Relaxed structures from a DFT study of one Na atom on free-standing monolayer 1H-WSe2 with one W vacancy

They can include metastable forms and reference structures, such as a clean host or a free molecule. Learned potentials proposed many of the starting structures, and made any amorphous part.

A slab (NaSe54W26, net moment 1 μB), relaxed in r2SCAN+rVV10:
81
Lattice="14.8463 8.5715 0 -14.8463 8.5715 0 0 0 17" pbc="T T F"
Se -13.01 7.51 5.771
Se 3.234 1.907 5.95
Se -8.199 4.733 5.927
Se 4.931 4.763 5.945
Se -9.806 7.59 5.877
Se -6.567 7.605 5.933
Se 3.293 7.631 5.946
Se -8.263 10.481 5.931
Se -4.963 10.474 5.945
Se -1.66 10.49 5.944
Se 1.638 10.486 5.931
Se 4.976 10.455 5.934
Se 3.371 13.265 5.876
Se -0.036 13.388 5.947
Se -4.92 4.738 5.973
Se -1.646 4.75 6.012
Se 1.636 4.802 5.971
Se 8.233 4.764 5.961
Se -3.29 7.624 5.953
Se -0.009 7.629 5.961
Se 6.598 7.608 5.954
Se 9.906 7.62 6.011
Se 8.283 10.462 5.974
Se -3.343 13.323 5.968
Se -3.252 1.877 6.066
Se 0.008 1.808 6.205
Se -1.574 16.226 6.194
W -11.479 8.501 7.513
W 1.746 14.264 7.508
W 4.925 2.851 7.599
W -9.865 5.695 7.562
W -6.581 5.707 7.612
W -3.305 5.744 7.641
W 3.303 5.738 7.622
W 6.575 5.704 7.622
W -8.224 8.564 7.587
W -4.947 8.572 7.612
W -1.653 8.595 7.621
W 1.646 8.594 7.612
W 4.948 8.569 7.613
W 8.219 8.56 7.642
W -6.62 11.419 7.611
W -3.318 11.413 7.62
W 3.317 11.41 7.588
W 6.612 11.417 7.612
W -0.007 11.452 7.598
W -4.942 2.853 7.671
W 1.601 2.936 7.66
W 0.001 5.748 7.656
W 11.496 8.557 7.749
W -4.978 14.267 7.654
W -1.747 14.288 7.657
W -1.661 2.906 7.752
Se -13.245 7.648 9.013
Se -9.873 7.593 9.23
Se -11.586 10.411 9.222
Se 3.332 13.326 9.23
Se 0.036 13.402 9.217
Se 4.929 4.742 9.284
Se -8.244 4.759 9.263
Se -4.954 4.782 9.308
Se 1.667 4.832 9.322
Se -1.668 4.856 9.344
Se -6.597 7.616 9.272
Se 3.294 7.645 9.283
Se 6.565 7.603 9.296
Se 9.806 7.586 9.344
Se -3.303 7.655 9.295
Se 0.002 7.667 9.296
Se -8.274 10.461 9.265
Se -4.974 10.466 9.281
Se -1.643 10.503 9.282
Se 1.648 10.507 9.265
Se 4.951 10.475 9.273
Se 8.228 10.47 9.308
Se -6.639 13.307 9.295
Se -3.352 13.281 9.32
Se -3.321 1.916 9.382
Se -0.002 2.112 9.46
Se 13.019 7.519 9.452
Na -14.754 8.518 11.229

A slab (NaSe54W26, net moment 1 μB), relaxed in r2SCAN+rVV10:
81
Lattice="14.8463 8.5715 0 -14.8463 8.5715 0 0 0 17" pbc="T T F"
Se -3.303 1.919 5.786
Se -0.012 1.968 5.816
Se 4.923 4.737 5.845
Se 8.21 4.741 5.828
Se -4.944 4.777 5.827
Se -1.654 4.815 5.819
Se 1.651 4.789 5.835
Se -6.592 7.617 5.849
Se -3.295 7.643 5.831
Se 0.001 7.647 5.836
Se 3.288 7.632 5.838
Se 6.569 7.602 5.822
Se 9.83 7.6 5.794
Se 13.085 7.565 5.752
Se -4.97 10.468 5.838
Se -1.641 10.501 5.837
Se 1.647 10.502 5.848
Se 4.954 10.474 5.841
Se 8.239 10.474 5.82
Se -3.353 13.289 5.798
Se -8.237 4.763 5.856
Se -9.876 7.604 5.898
Se -11.601 10.417 5.932
Se -8.278 10.466 5.861
Se 3.339 13.329 5.882
Se 0.038 13.409 5.894
Se -13.245 7.665 6.121
W -1.654 2.888 7.448
W 11.492 8.57 7.424
W -1.752 14.309 7.448
W -4.944 2.857 7.475
W 1.588 2.919 7.536
W 4.929 2.854 7.538
W -6.579 5.71 7.513
W -3.301 5.742 7.497
W 0.003 5.743 7.498
W 3.3 5.732 7.509
W 6.574 5.705 7.5
W 9.869 5.698 7.476
W -8.216 8.567 7.536
W -4.942 8.573 7.509
W -1.65 8.595 7.503
W 1.646 8.593 7.509
W 4.946 8.567 7.502
W 8.216 8.561 7.482
W -6.616 11.422 7.51
W -3.315 11.419 7.499
W -0.003 11.448 7.516
W 3.317 11.409 7.524
W 6.612 11.419 7.506
W -9.86 5.695 7.558
W -11.473 8.51 7.624
W 1.762 14.278 7.594
Se 13.229 7.666 8.99
Se 0.012 1.893 9.092
Se -1.65 4.771 9.149
Se 9.881 7.616 9.127
Se 11.564 10.461 9.109
Se -0.031 13.394 9.143
Se 3.262 1.909 9.205
Se -8.199 4.733 9.193
Se -4.925 4.749 9.163
Se 1.646 4.822 9.185
Se 4.936 4.77 9.185
Se 8.232 4.763 9.162
Se -9.789 7.586 9.245
Se -6.56 7.608 9.189
Se -3.288 7.631 9.174
Se -0.005 7.639 9.17
Se 3.295 7.635 9.173
Se 6.591 7.609 9.165
Se -8.25 10.482 9.195
Se -4.958 10.478 9.173
Se -1.657 10.493 9.174
Se 1.642 10.486 9.183
Se 4.973 10.454 9.179
Se 8.267 10.461 9.154
Se -3.338 13.33 9.151
Se 3.376 13.263 9.233
Se -12.97 7.501 9.389
Na -0.135 15.604 11.248

A slab (NaSe54W26, net moment 1 μB), relaxed in r2SCAN+rVV10:
81
Lattice="14.8463 8.5715 0 -14.8463 8.5715 0 0 0 17" pbc="T T F"
Se -13.016 7.515 5.67
Se -8.203 4.736 5.828
Se 4.932 4.761 5.842
Se -9.816 7.59 5.787
Se -6.571 7.604 5.834
Se -3.29 7.624 5.85
Se 3.296 7.633 5.844
Se -8.263 10.476 5.83
Se -4.963 10.471 5.844
Se -1.658 10.49 5.841
Se 1.642 10.488 5.83
Se 4.975 10.459 5.834
Se 3.366 13.276 5.786
Se -0.027 13.388 5.849
Se -3.258 1.881 5.946
Se 3.238 1.899 5.851
Se -4.923 4.742 5.868
Se -1.645 4.76 5.895
Se 1.643 4.805 5.86
Se 8.233 4.759 5.856
Se -0.005 7.632 5.856
Se 6.597 7.608 5.85
Se 9.9 7.615 5.895
Se 8.278 10.464 5.868
Se -3.342 13.315 5.859
Se -1.586 16.21 6.047
Se 0.015 1.833 6.052
W -11.496 8.493 7.428
W 1.744 14.281 7.424
W 4.928 2.849 7.497
W 1.603 2.936 7.544
W -9.864 5.695 7.468
W -6.583 5.707 7.512
W -3.302 5.741 7.535
W 0.005 5.746 7.544
W 3.304 5.737 7.518
W 6.577 5.704 7.518
W -8.225 8.564 7.49
W -4.947 8.57 7.511
W -1.651 8.594 7.518
W 1.648 8.595 7.509
W 4.95 8.57 7.511
W 8.223 8.56 7.535
W -6.62 11.417 7.51
W -3.317 11.412 7.518
W -0.004 11.45 7.496
W 3.317 11.411 7.49
W 6.612 11.418 7.512
W -4.975 14.265 7.544
W -1.744 14.285 7.541
W -4.947 2.856 7.56
W -1.651 2.904 7.617
W 11.504 8.548 7.615
Se -13.243 7.646 8.955
Se -9.874 7.594 9.137
Se -11.586 10.416 9.12
Se 3.331 13.326 9.136
Se 0.032 13.398 9.116
Se -3.314 1.912 9.249
Se 4.931 4.742 9.18
Se -8.242 4.758 9.166
Se -4.952 4.781 9.202
Se -1.659 4.841 9.228
Se 1.667 4.826 9.213
Se -6.597 7.616 9.173
Se 3.296 7.644 9.18
Se 6.571 7.603 9.191
Se 9.823 7.587 9.228
Se -3.3 7.65 9.191
Se 0.003 7.662 9.189
Se -8.274 10.462 9.166
Se -4.972 10.466 9.18
Se -1.641 10.501 9.179
Se 1.648 10.506 9.165
Se 4.952 10.476 9.173
Se 8.23 10.468 9.202
Se -6.634 13.308 9.189
Se -3.346 13.286 9.212
Se 0.011 2.05 9.302
Se -1.767 16.109 9.297
Na 13.454 9.371 11.33

A slab (NaSe54W26, net moment 1 μB), relaxed in r2SCAN+rVV10:
81
Lattice="14.8463 8.5715 0 -14.8463 8.5715 0 0 0 17" pbc="T T F"
Se -1.84 16.059 5.771
Se -3.235 1.884 5.949
Se -4.933 4.739 5.944
Se -3.295 7.608 5.945
Se 6.565 7.582 5.933
Se 9.802 7.567 5.876
Se -4.978 10.432 5.933
Se -1.64 10.463 5.931
Se 1.658 10.467 5.943
Se 4.961 10.452 5.945
Se 8.261 10.458 5.931
Se -3.372 13.244 5.877
Se -6.649 13.282 5.927
Se 0.033 13.365 5.948
Se 1.644 4.728 6.011
Se 4.918 4.715 5.973
Se -1.638 4.78 5.97
Se -9.91 7.598 6.011
Se -6.6 7.584 5.953
Se 0.007 7.606 5.961
Se 3.288 7.601 5.953
Se -8.284 10.439 5.973
Se 3.339 13.301 5.97
Se 6.61 13.312 5.96
Se -11.596 10.426 6.066
Se -0.01 1.792 6.2
Se 1.563 16.208 6.202
W 11.478 8.475 7.511
W -1.747 14.24 7.511
W -6.577 5.681 7.621
W -3.305 5.715 7.621
W 3.303 5.721 7.641
W 6.58 5.685 7.612
W -8.221 8.537 7.641
W -4.95 8.546 7.612
W 4.945 8.55 7.612
W 8.221 8.541 7.587
W -1.648 8.571 7.611
W 1.651 8.573 7.621
W -6.614 11.394 7.612
W -3.319 11.387 7.587
W 0.005 11.429 7.598
W 3.316 11.39 7.62
W 6.618 11.396 7.611
W 9.919 11.399 7.598
W -4.984 14.244 7.562
W -1.602 2.915 7.659
W -0.003 5.725 7.655
W -9.906 11.401 7.671
W 4.976 14.244 7.655
W 1.741 14.266 7.659
W 1.661 2.884 7.751
W -11.5 8.534 7.75
Se -1.603 16.195 9.014
Se 9.871 7.57 9.231
Se 11.585 10.387 9.22
Se -3.335 13.302 9.23
Se -0.039 13.377 9.22
Se -4.931 4.719 9.283
Se -1.67 4.81 9.322
Se 1.666 4.834 9.344
Se 4.952 4.759 9.308
Se -9.809 7.564 9.344
Se -6.567 7.58 9.295
Se -3.297 7.622 9.282
Se -0.004 7.644 9.295
Se 3.3 7.632 9.295
Se 6.594 7.594 9.272
Se -8.229 10.447 9.308
Se 4.972 10.444 9.281
Se 8.273 10.439 9.265
Se -4.953 10.452 9.272
Se -1.65 10.483 9.264
Se 1.641 10.48 9.282
Se -6.604 13.307 9.263
Se 3.349 13.259 9.32
Se 6.637 13.284 9.295
Se -11.527 10.466 9.382
Se 0.001 2.087 9.457
Se 1.827 16.067 9.457
Na -0.089 17.068 11.229

A slab (NaSe54W26, net moment 1 μB), relaxed in r2SCAN+rVV10:
81
Lattice="14.8463 8.5715 0 -14.8463 8.5715 0 0 0 17" pbc="T T F"
Na -0.093 17.07 5.768
Se 0.002 2.093 7.541
Se 1.825 16.073 7.548
Se -11.526 10.469 7.62
Se -4.932 4.723 7.718
Se -1.671 4.814 7.68
Se 1.666 4.837 7.657
Se 4.953 4.762 7.693
Se -9.809 7.568 7.658
Se -6.568 7.585 7.705
Se -3.297 7.626 7.718
Se -0.004 7.648 7.704
Se 3.3 7.636 7.704
Se 6.594 7.598 7.728
Se 4.971 10.449 7.718
Se 8.272 10.443 7.736
Se -8.23 10.451 7.693
Se -4.953 10.457 7.728
Se -1.651 10.487 7.735
Se 1.641 10.485 7.716
Se -6.604 13.312 7.737
Se 3.349 13.265 7.68
Se 6.636 13.289 7.705
Se 9.872 7.575 7.77
Se 11.586 10.391 7.782
Se -3.334 13.307 7.77
Se -0.039 13.381 7.78
Se -1.602 16.2 7.989
W -1.6 2.919 9.342
W 1.66 2.887 9.251
W -0.003 5.73 9.345
W -11.498 8.538 9.252
W -9.906 11.406 9.33
W 4.975 14.249 9.346
W 1.742 14.27 9.344
W -6.578 5.686 9.379
W -3.306 5.72 9.379
W 3.303 5.725 9.359
W 6.58 5.689 9.388
W -8.221 8.542 9.36
W 8.221 8.546 9.413
W -4.95 8.55 9.388
W -1.649 8.576 9.388
W 1.651 8.578 9.378
W 4.945 8.554 9.388
W -6.614 11.398 9.388
W -3.319 11.391 9.413
W 0.005 11.433 9.401
W 3.315 11.395 9.379
W 6.617 11.401 9.389
W 9.919 11.404 9.403
W -4.983 14.248 9.438
W 11.477 8.479 9.491
W -1.747 14.243 9.49
Se -0.008 1.79 10.798
Se 1.567 16.208 10.804
Se -11.595 10.43 10.935
Se 1.644 4.733 10.989
Se 4.918 4.72 11.027
Se -1.639 4.785 11.03
Se -9.909 7.602 10.991
Se -6.6 7.589 11.047
Se 0.007 7.612 11.039
Se 3.287 7.606 11.046
Se -8.284 10.444 11.027
Se 3.339 13.305 11.031
Se 6.609 13.316 11.04
Se -3.236 1.889 11.052
Se -4.934 4.745 11.057
Se -3.295 7.613 11.055
Se 6.564 7.587 11.067
Se 9.801 7.571 11.124
Se -4.978 10.437 11.066
Se -1.64 10.467 11.068
Se 1.658 10.472 11.056
Se 4.96 10.456 11.055
Se 8.26 10.462 11.069
Se -3.372 13.247 11.123
Se -6.649 13.286 11.073
Se 0.033 13.368 11.052
Se -1.84 16.062 11.232

A slab (NaSe54W26, net moment 1 μB), relaxed in r2SCAN+rVV10:
81
Lattice="14.8463 8.5715 0 -14.8463 8.5715 0 0 0 17" pbc="T T F"
Na -1.569 2.948 5.659
Se 0.017 1.989 7.694
Se 4.941 4.749 7.847
Se -4.952 4.775 7.832
Se -1.662 4.847 7.817
Se 1.67 4.82 7.802
Se 9.836 7.581 7.838
Se -3.298 7.661 7.845
Se 0.008 7.674 7.843
Se 8.236 10.466 7.848
Se 11.521 10.453 7.805
Se -9.857 7.588 7.888
Se -6.59 7.618 7.862
Se 3.299 7.649 7.853
Se 6.58 7.606 7.851
Se 13.141 7.601 7.869
Se -11.567 10.422 7.881
Se -8.262 10.464 7.866
Se -4.963 10.477 7.864
Se -1.635 10.518 7.872
Se 1.645 10.52 7.88
Se 4.956 10.476 7.868
Se -6.622 13.314 7.859
Se -3.326 13.315 7.862
Se 3.33 13.326 7.905
Se 6.608 13.325 7.871
Se -13.203 7.63 8.043
Se 0.02 13.427 7.965
W -1.641 2.879 9.414
W -4.942 2.862 9.487
W 1.604 2.917 9.455
W 4.93 2.853 9.524
W -6.579 5.707 9.523
W -3.311 5.746 9.498
W 0.018 5.748 9.477
W 3.303 5.732 9.505
W 6.578 5.704 9.521
W 11.502 8.541 9.464
W -8.222 8.565 9.542
W -4.945 8.574 9.526
W -1.647 8.595 9.52
W 1.651 8.598 9.525
W 4.952 8.568 9.527
W 8.225 8.559 9.517
W -6.618 11.418 9.532
W -3.315 11.417 9.535
W 6.614 11.418 9.531
W -4.976 14.264 9.524
W -9.86 5.693 9.566
W -11.487 8.505 9.573
W 3.322 11.411 9.552
W 0.001 11.458 9.562
W -1.75 14.307 9.571
W 1.761 14.289 9.634
Se 0.009 1.755 10.909
Se -3.253 1.888 11.106
Se -1.637 4.755 11.119
Se 3.235 1.897 11.159
Se -8.199 4.741 11.209
Se -4.92 4.751 11.173
Se 1.641 4.78 11.152
Se 4.926 4.757 11.187
Se 8.221 4.753 11.194
Se -9.827 7.598 11.237
Se -6.572 7.606 11.2
Se -3.288 7.624 11.186
Se 0.001 7.624 11.176
Se 3.294 7.623 11.187
Se 6.592 7.605 11.193
Se 9.883 7.612 11.176
Se -8.27 10.477 11.201
Se -4.966 10.468 11.2
Se -1.654 10.486 11.206
Se 1.651 10.484 11.215
Se 4.978 10.455 11.207
Se 8.279 10.469 11.178
Se -3.361 13.298 11.216
Se -0.012 13.388 11.221
Se -1.685 16.164 11.157
Se -13.025 7.523 11.341
Se 3.383 13.272 11.258

A slab (NaSe54W26, net moment 1 μB), relaxed in r2SCAN+rVV10:
81
Lattice="14.8463 8.5715 0 -14.8463 8.5715 0 0 0 17" pbc="T T F"
Na -0.006 15.542 5.672
Se -13.062 7.552 7.693
Se 13.065 7.554 7.709
Se -8.209 4.739 7.812
Se -4.924 4.742 7.836
Se 4.924 4.745 7.835
Se 8.208 4.741 7.814
Se -9.833 7.598 7.786
Se -6.578 7.6 7.821
Se -3.298 7.619 7.828
Se -0.001 7.625 7.835
Se 3.297 7.621 7.829
Se 6.577 7.602 7.824
Se 9.831 7.598 7.792
Se -8.273 10.468 7.82
Se -4.976 10.457 7.811
Se -1.666 10.462 7.801
Se 1.664 10.462 7.8
Se 4.975 10.458 7.812
Se 8.274 10.467 7.824
Se -3.366 13.282 7.776
Se -0.003 13.313 7.753
Se 3.362 13.282 7.773
Se -3.226 1.895 7.888
Se 3.23 1.9 7.877
Se -1.64 4.789 7.865
Se 1.64 4.796 7.862
Se 0.003 1.849 8.043
W 0 11.429 9.442
W -1.693 14.255 9.388
W 1.688 14.259 9.383
W -9.868 5.699 9.456
W -6.578 5.698 9.491
W -3.306 5.735 9.511
W 3.304 5.736 9.511
W 6.577 5.699 9.493
W 9.866 5.699 9.46
W -0.001 5.75 9.532
W -11.502 8.489 9.453
W 11.499 8.485 9.464
W -8.226 8.561 9.482
W -4.95 8.57 9.49
W -1.653 8.585 9.49
W 1.651 8.586 9.49
W 4.948 8.571 9.492
W 8.224 8.561 9.486
W -9.914 11.412 9.502
W -6.619 11.412 9.484
W -3.323 11.409 9.468
W 3.32 11.41 9.468
W 6.617 11.413 9.485
W 9.914 11.411 9.507
W -1.604 2.938 9.579
W 1.608 2.94 9.567
Se -13.259 7.671 10.94
Se 13.242 7.658 10.957
Se -9.865 7.59 11.139
Se 9.858 7.587 11.146
Se -11.583 10.423 11.146
Se -1.646 10.505 11.135
Se 1.644 10.506 11.135
Se -6.61 13.318 11.147
Se -3.303 13.333 11.11
Se 3.299 13.338 11.105
Se 6.606 13.32 11.145
Se 0 13.379 11.056
Se -4.942 4.747 11.172
Se 4.94 4.745 11.171
Se -1.667 4.847 11.215
Se 1.665 4.842 11.213
Se -6.589 7.606 11.156
Se -3.302 7.646 11.167
Se 3.299 7.646 11.168
Se 6.585 7.606 11.159
Se -0.001 7.667 11.174
Se 11.581 10.423 11.154
Se -8.258 10.459 11.159
Se -4.96 10.477 11.152
Se 4.957 10.479 11.153
Se 8.255 10.46 11.162
Se 0 2.11 11.328

A slab (NaSe54W26, net moment 1 μB), relaxed in r2SCAN+rVV10:
81
Lattice="14.8463 8.5715 0 -14.8463 8.5715 0 0 0 17" pbc="T T F"
Se -0.003 2.089 6.81
Se -8.204 4.736 6.83
Se 8.205 4.74 6.831
Se -4.931 4.758 6.829
Se -1.664 4.842 6.827
Se 4.924 4.75 6.828
Se 1.658 4.855 6.817
Se -12.998 7.505 6.801
Se 13.031 7.527 6.808
Se -9.799 7.578 6.815
Se -6.571 7.606 6.828
Se 3.294 7.647 6.828
Se 6.572 7.599 6.826
Se 9.819 7.59 6.827
Se -3.295 7.651 6.826
Se -0.003 7.665 6.831
Se -8.272 10.468 6.83
Se -4.976 10.465 6.828
Se -1.652 10.503 6.828
Se 1.644 10.501 6.83
Se 4.974 10.458 6.828
Se 8.26 10.462 6.829
Se -3.377 13.277 6.816
Se 3.385 13.267 6.814
Se -3.283 1.894 6.854
Se -11.601 10.441 6.875
Se 0.004 13.4 6.877
W -4.943 2.853 8.5
W 4.926 2.851 8.499
W -1.661 2.958 8.5
W 1.601 2.989 8.499
W -9.843 5.683 8.499
W -6.569 5.703 8.499
W 6.564 5.699 8.499
W -3.308 5.759 8.5
W 0.002 5.772 8.5
W 3.304 5.75 8.499
W -11.427 8.476 8.5
W 11.452 8.53 8.499
W -8.209 8.561 8.499
W -4.945 8.573 8.499
W -1.654 8.608 8.499
W 1.65 8.604 8.499
W 4.948 8.567 8.499
W 8.203 8.556 8.5
W -6.627 11.411 8.499
W -3.328 11.405 8.499
W 3.328 11.399 8.499
W 6.622 11.408 8.5
W -0.006 11.452 8.499
W 1.796 14.23 8.5
W -4.999 14.254 8.499
W -1.792 14.26 8.5
Na 0.01 17.13 8.5
Se -3.283 1.894 10.146
Se -11.601 10.441 10.124
Se 0.004 13.399 10.122
Se -0.003 2.089 10.19
Se -8.204 4.736 10.169
Se 4.924 4.75 10.171
Se 8.205 4.74 10.168
Se -4.931 4.758 10.171
Se -1.664 4.843 10.173
Se 1.659 4.855 10.182
Se -12.997 7.505 10.199
Se 13.031 7.526 10.192
Se -9.798 7.578 10.184
Se -6.571 7.606 10.171
Se 3.294 7.647 10.17
Se 6.572 7.599 10.173
Se 9.819 7.589 10.173
Se -3.295 7.651 10.173
Se -0.003 7.666 10.168
Se -8.272 10.468 10.168
Se -4.976 10.465 10.17
Se -1.652 10.503 10.171
Se 1.644 10.501 10.168
Se 4.973 10.458 10.171
Se 8.259 10.462 10.17
Se -3.378 13.276 10.183
Se 3.385 13.267 10.184
